Relaxed structures: R-3c Al2O3(0001) on P-3m1 BaMg2Bi2(0001)

1 cell of Al2O3(0001) on 1 of BaMg2Bi2(0001), with [2-1-10] along [11-20]; the film is strained by +2.4% and +2.4% in the plane and −1.0% along its normal. The learned potential PET-MAD placed the film on the substrate, for up to three pairs of terminations. DFT then relaxed up to 6 Å on each side of the interface, with the rest of the substrate held and the rest of the film rigid, and the same atoms of each slab alone.

The strained slab of R-3c Al2O3(0001) alone (16 Al and 24 O atoms), relaxed in r2SCAN+rVV10:
40
Lattice="4.8605 0 0 -2.4302 4.2093 0 0 0 28.8" pbc="T T F"
Al 2.458 1.396 6.835
O 0.756 1.437 6.917
O -1.516 2.85 6.916
O 0.843 4.111 6.917
Al -2.403 4.203 7.752
Al 0.027 2.8 8.027
O 1.535 0.003 9.032
O -0.735 1.294 9.031
O 1.712 2.893 9.032
Al 2.458 1.397 9.905
Al -2.403 4.203 10.361
O 3.199 0.112 11.195
O 0.973 1.398 11.194
O 3.201 2.681 11.195
Al 0.028 2.8 12.01
Al 2.458 1.397 12.517
O -0.715 1.515 13.333
O 1.511 2.8 13.33
O -0.713 4.086 13.333
Al -2.403 4.203 14.147
Al 0.028 2.8 14.654
O 0.771 1.278 15.469
O -1.662 2.918 15.469
O 0.973 4.204 15.468
Al 2.458 1.397 16.284
Al -2.403 4.203 16.791
O 1.715 0.112 17.607
O 3.941 1.397 17.605
O 1.717 2.683 17.607
Al 0.027 2.8 18.432
Al 2.458 1.396 18.899
O 0.791 1.498 19.766
O -1.48 2.791 19.767
O 0.775 4.11 19.766
Al -2.402 4.203 20.761
Al 0.028 2.799 21.038
O -0.703 1.355 21.879
O 1.643 2.89 21.88
O -0.858 4.154 21.879
Al 2.457 1.397 22.023
